Relaxed structures from a DFT study of CH2N adsorbed on Si-terminated TaSi2(10-12)

They can include metastable forms and reference structures, such as a clean host or a free molecule. Learned potentials proposed many of the starting structures, and made any amorphous part.

A slab (CH2NSi60Ta27), relaxed in rev-vdW-DF2 with the first 45 atoms held:
91
Lattice="14.3049 0 0 -4.6427 10.6756 0 0 0 22.5" pbc="T T F"
Si 10.787 1.638 6
Si 6.519 2.264 6.038
Si -0.298 5.197 6
Si 9.74 5.822 6.038
Si 2.923 8.755 6
Si -1.344 9.381 6.038
Si 13.721 0.529 6.488
Si 2.636 4.087 6.488
Si 5.857 7.646 6.488
Ta 8.317 0.564 6.88
Si 4.068 1.101 6.86
Ta 11.538 4.123 6.88
Si 7.289 4.66 6.86
Ta 0.454 7.681 6.88
Si 10.509 8.218 6.86
Ta 0.257 3.004 7.31
Ta 3.478 6.563 7.31
Ta 6.698 10.121 7.31
Ta 1.67 0.107 7.74
Ta 4.891 3.665 7.74
Ta 8.112 7.224 7.74
Si 9.069 3.049 7.759
Si -2.015 6.607 7.759
Si 1.205 10.166 7.759
Si 12.182 1.921 8.132
Si 1.098 5.48 8.132
Si 4.319 9.038 8.132
Si 6.761 2.045 8.581
Si 2.493 2.671 8.62
Si 9.981 5.604 8.581
Si 5.714 6.229 8.62
Si -1.103 9.162 8.581
Si 8.935 9.788 8.62
Si 9.695 0.936 9.069
Si -1.389 4.494 9.069
Si 1.831 8.053 9.069
Si 0.042 1.508 9.442
Si 3.263 5.067 9.442
Si 6.483 8.625 9.442
Ta 4.291 0.971 9.461
Ta 7.512 4.53 9.461
Ta 10.733 8.088 9.461
Ta 10.536 3.411 9.891
Ta -0.548 6.97 9.891
Ta 2.672 10.528 9.891
Ta 11.947 0.512 10.33
Si 5.046 3.442 10.312
Ta 0.867 4.064 10.3
Si 8.252 6.993 10.295
Ta 4.079 7.628 10.295
Si -2.797 10.574 10.321
Si 8.184 2.322 10.698
Si 11.411 5.872 10.687
Si 0.333 9.423 10.684
Si 2.744 2.484 11.214
Si 12.781 3.06 11.168
Si 5.915 6.015 11.25
Si 1.677 6.629 11.16
Si 9.195 9.574 11.157
Si 4.918 10.185 11.168
Si 5.667 1.346 11.696
Si 8.86 4.893 11.719
Si -2.215 8.441 11.692
Ta 3.499 4.978 12.029
Ta 6.738 8.51 12.045
Ta 0.355 1.378 12.077
Si 10.382 1.944 12.187
Si -0.711 5.514 12.233
Si 2.533 9.05 12.216
Ta 6.539 3.783 12.386
Ta 9.729 7.298 12.351
Ta 3.272 0.273 12.455
Ta 7.912 0.912 12.844
Ta 11.14 4.459 12.819
Ta 0.025 8.056 12.849
Si 1.07 3.912 12.927
Si 4.347 7.425 12.93
Si 12.239 0.282 12.999
Si 4.226 2.703 13.215
Si 7.346 6.184 13.237
N 1.568 0.453 13.539
Si 12.788 2.661 13.602
Si 8.87 3.309 13.628
Si 1.76 6.32 13.577
Si -2.269 6.904 13.629
Si 9.446 9.499 13.597
Si 5.003 9.864 13.58
Si 0.989 10.456 13.623
C -3.626 10.529 14.712
H 0.446 0.557 15.343
H -2.921 9.925 15.306

A slab (CH2NSi60Ta27), relaxed in rev-vdW-DF2 with the first 45 atoms held:
91
Lattice="14.3049 0 0 -4.6427 10.6756 0 0 0 22.5" pbc="T T F"
Si 10.787 1.638 6
Si 6.519 2.264 6.038
Si -0.298 5.197 6
Si 9.74 5.822 6.038
Si 2.923 8.755 6
Si -1.344 9.381 6.038
Si 13.721 0.529 6.488
Si 2.636 4.087 6.488
Si 5.857 7.646 6.488
Ta 8.317 0.564 6.88
Si 4.068 1.101 6.86
Ta 11.538 4.123 6.88
Si 7.289 4.66 6.86
Ta 0.454 7.681 6.88
Si 10.509 8.218 6.86
Ta 0.257 3.004 7.31
Ta 3.478 6.563 7.31
Ta 6.698 10.121 7.31
Ta 1.67 0.107 7.74
Ta 4.891 3.665 7.74
Ta 8.112 7.224 7.74
Si 9.069 3.049 7.759
Si -2.015 6.607 7.759
Si 1.205 10.166 7.759
Si 12.182 1.921 8.132
Si 1.098 5.48 8.132
Si 4.319 9.038 8.132
Si 6.761 2.045 8.581
Si 2.493 2.671 8.62
Si 9.981 5.604 8.581
Si 5.714 6.229 8.62
Si -1.103 9.162 8.581
Si 8.935 9.788 8.62
Si 9.695 0.936 9.069
Si -1.389 4.494 9.069
Si 1.831 8.053 9.069
Si 0.042 1.508 9.442
Si 3.263 5.067 9.442
Si 6.483 8.625 9.442
Ta 4.291 0.971 9.461
Ta 7.512 4.53 9.461
Ta 10.733 8.088 9.461
Ta 10.536 3.411 9.891
Ta -0.548 6.97 9.891
Ta 2.672 10.528 9.891
Ta 11.949 0.516 10.295
Si 5.051 3.435 10.334
Ta 0.871 4.074 10.332
Si 8.276 7.001 10.316
Ta 4.082 7.628 10.295
Si -2.825 10.556 10.311
Si 8.197 2.31 10.68
Si 11.405 5.883 10.702
Si 0.321 9.438 10.687
Si 2.74 2.443 11.174
Si 12.784 3.088 11.174
Si 5.931 6.033 11.226
Si 1.696 6.636 11.172
Si 4.906 10.198 11.162
Si 9.14 9.571 11.254
Si 5.655 1.335 11.689
Si 8.89 4.887 11.707
Si -2.216 8.464 11.715
Ta 0.268 1.392 12.022
Ta 3.535 4.945 12.045
Ta 6.719 8.54 12.025
Si 10.411 1.921 12.205
Si -0.686 5.493 12.184
Si 2.528 9.05 12.221
Ta 3.332 0.199 12.376
Ta 9.779 7.347 12.395
Ta 6.529 3.81 12.453
Ta 7.904 0.939 12.842
Ta 0.058 8.024 12.822
Si 12.203 0.291 12.934
Ta 11.138 4.473 12.855
Si 4.312 7.418 12.931
Si 1.22 3.754 13.021
Si 7.455 6.273 13.143
Si -3.721 9.776 13.241
Si 3.398 2.528 13.506
Si 12.822 2.686 13.575
Si 8.903 3.294 13.632
N 4.627 3.861 13.587
Si 1.622 6.146 13.586
Si -2.198 6.866 13.621
Si 4.94 9.818 13.572
Si 1.009 10.435 13.628
C 5.55 4.34 14.517
H 5.414 5.375 14.85
H 5.89 3.644 15.293

A slab (CH2NSi60Ta27), relaxed in rev-vdW-DF2 with the first 45 atoms held:
91
Lattice="14.3049 0 0 -4.6427 10.6756 0 0 0 22.5" pbc="T T F"
Si 10.787 1.638 6
Si 6.519 2.264 6.038
Si -0.298 5.197 6
Si 9.74 5.822 6.038
Si 2.923 8.755 6
Si -1.344 9.381 6.038
Si 13.721 0.529 6.488
Si 2.636 4.087 6.488
Si 5.857 7.646 6.488
Ta 8.317 0.564 6.88
Si 4.068 1.101 6.86
Ta 11.538 4.123 6.88
Si 7.289 4.66 6.86
Ta 0.454 7.681 6.88
Si 10.509 8.218 6.86
Ta 0.257 3.004 7.31
Ta 3.478 6.563 7.31
Ta 6.698 10.121 7.31
Ta 1.67 0.107 7.74
Ta 4.891 3.665 7.74
Ta 8.112 7.224 7.74
Si 9.069 3.049 7.759
Si -2.015 6.607 7.759
Si 1.205 10.166 7.759
Si 12.182 1.921 8.132
Si 1.098 5.48 8.132
Si 4.319 9.038 8.132
Si 6.761 2.045 8.581
Si 2.493 2.671 8.62
Si 9.981 5.604 8.581
Si 5.714 6.229 8.62
Si -1.103 9.162 8.581
Si 8.935 9.788 8.62
Si 9.695 0.936 9.069
Si -1.389 4.494 9.069
Si 1.831 8.053 9.069
Si 0.042 1.508 9.442
Si 3.263 5.067 9.442
Si 6.483 8.625 9.442
Ta 4.291 0.971 9.461
Ta 7.512 4.53 9.461
Ta 10.733 8.088 9.461
Ta 10.536 3.411 9.891
Ta -0.548 6.97 9.891
Ta 2.672 10.528 9.891
Ta 11.949 0.51 10.341
Si 5.049 3.44 10.31
Ta 0.868 4.071 10.296
Si 8.255 6.996 10.307
Ta 4.082 7.629 10.295
Si -2.812 10.565 10.333
Si 8.178 2.327 10.699
Si 11.405 5.878 10.682
Si 0.324 9.434 10.686
Si 9.179 9.557 11.149
Si 12.791 3.071 11.183
Si 1.681 6.63 11.164
Si 4.917 10.2 11.179
Si 2.73 2.477 11.262
Si 5.916 6.013 11.251
Si 5.654 1.353 11.71
Si 8.859 4.909 11.716
Si -2.208 8.449 11.69
Ta 3.508 4.973 12.024
Ta 6.714 8.515 12.022
Ta 0.334 1.39 12.113
Si 10.374 1.94 12.168
Si -0.712 5.491 12.202
Si 2.537 9.041 12.208
Ta 3.323 0.226 12.422
Ta 6.541 3.788 12.382
Ta 9.775 7.315 12.361
Ta 7.914 0.914 12.847
Ta 11.129 4.465 12.814
Ta 0.041 8.05 12.842
Si 1.085 3.922 12.907
Si 4.343 7.406 12.93
Si 12.331 0.16 13.073
Si 4.21 2.67 13.248
Si 7.357 6.215 13.24
Si 9.872 9.621 13.478
Si 12.583 2.514 13.582
Si 8.863 3.311 13.62
Si 1.75 6.288 13.583
Si -2.212 6.858 13.627
Si 4.937 9.792 13.581
Si 1.008 10.443 13.629
N 1.545 0.207 13.651
C 1.119 1.303 14.392
H 1.896 1.998 14.721
H 0.295 1.155 15.104

A slab (CH2NSi60Ta27), relaxed in rev-vdW-DF2 with the first 45 atoms held:
91
Lattice="14.3049 0 0 -4.6427 10.6756 0 0 0 22.5" pbc="T T F"
Si 10.787 1.638 6
Si 6.519 2.264 6.038
Si -0.298 5.197 6
Si 9.74 5.822 6.038
Si 2.923 8.755 6
Si -1.344 9.381 6.038
Si 13.721 0.529 6.488
Si 2.636 4.087 6.488
Si 5.857 7.646 6.488
Ta 8.317 0.564 6.88
Si 4.068 1.101 6.86
Ta 11.538 4.123 6.88
Si 7.289 4.66 6.86
Ta 0.454 7.681 6.88
Si 10.509 8.218 6.86
Ta 0.257 3.004 7.31
Ta 3.478 6.563 7.31
Ta 6.698 10.121 7.31
Ta 1.67 0.107 7.74
Ta 4.891 3.665 7.74
Ta 8.112 7.224 7.74
Si 9.069 3.049 7.759
Si -2.015 6.607 7.759
Si 1.205 10.166 7.759
Si 12.182 1.921 8.132
Si 1.098 5.48 8.132
Si 4.319 9.038 8.132
Si 6.761 2.045 8.581
Si 2.493 2.671 8.62
Si 9.981 5.604 8.581
Si 5.714 6.229 8.62
Si -1.103 9.162 8.581
Si 8.935 9.788 8.62
Si 9.695 0.936 9.069
Si -1.389 4.494 9.069
Si 1.831 8.053 9.069
Si 0.042 1.508 9.442
Si 3.263 5.067 9.442
Si 6.483 8.625 9.442
Ta 4.291 0.971 9.461
Ta 7.512 4.53 9.461
Ta 10.733 8.088 9.461
Ta 10.536 3.411 9.891
Ta -0.548 6.97 9.891
Ta 2.672 10.528 9.891
Ta 11.946 0.518 10.307
Si 5.049 3.467 10.306
Ta 0.871 4.074 10.296
Si 8.268 7.002 10.31
Ta 4.088 7.629 10.306
Si -2.818 10.558 10.315
Si 8.178 2.327 10.694
Si 11.389 5.884 10.693
Si 0.313 9.433 10.694
Si 12.769 3.085 11.177
Si 5.932 6.015 11.239
Si 1.679 6.628 11.206
Si 4.913 10.202 11.176
Si 2.709 2.472 11.328
Si 9.132 9.571 11.263
Si 5.664 1.329 11.685
Si 8.854 4.931 11.721
Si -2.22 8.469 11.733
Ta 0.279 1.401 12.011
Ta 3.51 4.977 11.968
Ta 6.712 8.515 12.038
Si 10.385 1.931 12.197
Si -0.722 5.533 12.226
Si 2.517 9.088 12.185
Ta 3.321 0.209 12.383
Ta 6.533 3.778 12.386
Ta 9.752 7.347 12.393
Ta 7.9 0.933 12.844
Ta 11.117 4.48 12.835
Ta 0.06 8.039 12.839
Si 12.209 0.275 12.945
Si 0.837 3.811 12.92
Si 4.275 7.442 12.949
Si -3.707 9.785 13.243
Si 7.319 6.203 13.261
Si 4.169 2.732 13.353
Si 12.749 2.642 13.6
Si 8.856 3.331 13.616
Si 4.906 9.802 13.586
Si 0.972 10.471 13.64
Si 1.984 6.456 13.694
Si -2.234 6.886 13.651
N 2.223 4.597 13.792
C 3.037 3.711 14.678
H 2.39 3.084 15.314
H 3.7 4.315 15.316
